Relaxed surfaces of TeGeSb2 (R3m)

Miller indices refer to the conventional cell with roughly a = 4.2 Å, c = 22.4 Å. A slab's termination, or an adsorbate's site, needn't be the most stable one. Unless it was free, the lattice is the bulk crystal's, which may come from another functional.

A (0001) slab (2 Ge, 4 Sb and 2 Te atoms), relaxed in r2SCAN+rVV10 with the first 4 atoms held:
8
Lattice="4.1889 0 0 -2.0945 3.6277 0 0 0 27.1343" pbc="T T F"
Sb 2.094 1.209 10.584
Sb 0 0 12.157
Te 0 2.418 14.977
Ge 2.094 1.209 16.37
Te 0 0 7.125
Ge 0 2.418 8.507
Sb 0 0 18.439
Sb 0 2.418 20.011

A (1 0 -1 10) slab (7 Ge, 14 Sb and 7 Te atoms), relaxed in r2SCAN+rVV10 with the first 12 atoms held:
28
Lattice="4.1889 0 0 0 14.41 0 0 0 28.3553" pbc="T T F"
Te 0 0.1 11.35
Sb 2.094 7.047 11.749
Ge 0 4.917 12.812
Sb 2.094 11.962 13.059
Te 2.094 3.145 13.323
Sb 0 10.091 13.722
Ge 2.094 7.961 14.785
Sb 0 0.596 15.032
Te 0 6.189 15.296
Sb 2.094 13.136 15.695
Ge 0 11.005 16.758
Sb 2.094 3.64 17.005
Sb 0 2.779 7.304
Sb 2.094 0.918 7.834
Sb 2.094 5.874 9.127
Ge 0 13.013 9.066
Te 2.094 11.349 9.638
Sb 0 4.074 9.928
Ge 2.094 1.717 10.532
Sb 0 8.923 11.083
Te 2.094 9.274 17.248
Sb 0 1.798 17.702
Sb 0 6.779 18.482
Ge 2.094 13.862 18.648
Te 0 12.166 19.275
Sb 2.094 5.116 19.445
Ge 0 2.468 20.414
Te 2.094 0.839 21.097

A (10-17) slab (6 Ge, 12 Sb and 6 Te atoms), relaxed in r2SCAN+rVV10 with the first 8 atoms held:
24
Lattice="4.1889 0 0 -2.0945 11.5357 0 0 0 27.82" pbc="T T F"
Sb 0 8.858 12.069
Sb 2.094 6.902 12.402
Ge 0 4.621 13.086
Te 2.094 2.787 13.286
Sb 2.094 11.52 14.534
Sb 0 9.564 14.867
Ge 2.094 7.283 15.55
Te 0 5.449 15.751
Sb -0.002 3.294 7.349
Sb 2.092 1.37 7.597
Ge 2.093 10.522 8.509
Te -0.002 8.774 8.713
Sb 2.093 6.081 9.64
Sb -0.001 4.171 10.143
Ge 2.093 1.762 10.392
Te -0.001 0.038 11.047
Sb 2.095 2.739 16.742
Sb 0 0.843 17.309
Ge 0.001 10.018 17.827
Te 2.095 8.269 18.198
Sb 0 5.57 18.898
Sb 2.094 3.747 19.458
Ge 0.001 1.136 20.098
Te 0.001 10.95 20.502
